Relaxed crystal structures

Mo4O7 (P-1), relaxed in r2SCAN:
{"group": "P-1", "cell": {"a": 5.756, "b": 7.673, "c": 6.982, "alpha": 58.92, "beta": 110.71, "gamma": 114.24}, "sites": [["Mo", "2i", 0.2321, 0.0677, 0.1653], ["Mo", "2i", 0.2256, 0.5871, 0.1617], ["Mo", "2i", 0.6511, 0.1957, 0.4188], ["Mo", "2i", 0.6432, 0.6939, 0.4244], ["O", "2i", 0.1085, 0.8434, 0.0505], ["O", "2i", 0.5864, 0.7365, 0.1025], ["O", "2i", 0.864, 0.3981, 0.1635], ["O", "2i", 0.3181, 0.3059, 0.2582], ["O", "2i", 0.5623, 0.9689, 0.3128], ["O", "2i", 0.0116, 0.8703, 0.3989], ["O", "2i", 0.257, 0.5728, 0.4757]]}

V2Mo2O7 (P-1), relaxed in r2SCAN:
{"group": "P-1", "cell": {"a": 5.638, "b": 7.319, "c": 6.839, "alpha": 62.62, "beta": 106.7, "gamma": 111.87}, "sites": [["Mo", "2i", 0.2477, 0.0853, 0.15], ["V", "2i", 0.1956, 0.5943, 0.1194], ["Mo", "2i", 0.6327, 0.1986, 0.4203], ["V", "2i", 0.6904, 0.7164, 0.4073], ["O", "2i", 0.0913, 0.8447, 0.0307], ["O", "2i", 0.5781, 0.7349, 0.1055], ["O", "2i", 0.8423, 0.4045, 0.1653], ["O", "2i", 0.3096, 0.3076, 0.2697], ["O", "2i", 0.5711, 0.9709, 0.3055], ["O", "2i", 0.0364, 0.8661, 0.3965], ["O", "2i", 0.2963, 0.5762, 0.4365]]}

VMo3O8 (P1), relaxed in r2SCAN:
{"group": "P1", "cell": {"a": 5.714, "b": 4.77, "c": 5.555, "alpha": 90.6, "beta": 121.18, "gamma": 90.19}, "sites": [["V", "1a", 0.238, 0.992, 0.017], ["Mo", "1a", 0.757, 0.4953, 0.4878], ["Mo", "1a", 0.7226, 0.0038, 0.9656], ["Mo", "1a", 0.2046, 0.5011, 0.4938], ["O", "1a", 0.0765, 0.2066, 0.202], ["O", "1a", 0.8648, 0.7163, 0.2581], ["O", "1a", 0.8842, 0.7958, 0.7806], ["O", "1a", 0.0961, 0.2817, 0.7246], ["O", "1a", 0.3846, 0.6973, 0.3008], ["O", "1a", 0.595, 0.2025, 0.1956], ["O", "1a", 0.5775, 0.303, 0.6836], ["O", "1a", 0.368, 0.8014, 0.7857]]}

VMo3O8 (P1), no spin, relaxed in r2SCAN:
{"group": "P1", "cell": {"a": 5.573, "b": 4.792, "c": 5.566, "alpha": 90.15, "beta": 121.03, "gamma": 90.19}, "sites": [["V", "1a", 0.238, 0.992, 0.017], ["Mo", "1a", 0.7775, 0.4917, 0.4792], ["Mo", "1a", 0.7731, 0.0125, 0.9776], ["Mo", "1a", 0.2382, 0.5142, 0.5143], ["O", "1a", 0.1229, 0.2176, 0.2215], ["O", "1a", 0.8938, 0.7218, 0.2604], ["O", "1a", 0.9044, 0.7909, 0.7699], ["O", "1a", 0.1206, 0.2809, 0.7297], ["O", "1a", 0.4003, 0.7066, 0.2935], ["O", "1a", 0.6116, 0.1995, 0.1942], ["O", "1a", 0.6157, 0.3088, 0.6993], ["O", "1a", 0.397, 0.8097, 0.7953]]}

MoO2 (P21), relaxed in r2SCAN:
{"group": "P2_1", "cell": {"a": 5.674, "b": 4.773, "c": 7.279, "beta": 100.94}, "sites": [["Mo", "2a", 0.4452, 0, 0.6807], ["Mo", "2a", 0.8926, -0.0126, 0.6672], ["Mo", "2a", 0.7491, 0.0164, 0.9811], ["O", "2a", 0.6319, 0.2322, 0.5389], ["O", "2a", 0.1399, 0.219, 0.5459], ["O", "2a", 0.9835, 0.2516, 0.8882], ["O", "2a", 0.4688, 0.2591, 0.8939], ["O", "2a", 0.8047, 0.2838, 0.2158], ["O", "2a", 0.3049, 0.2136, 0.2145]]}
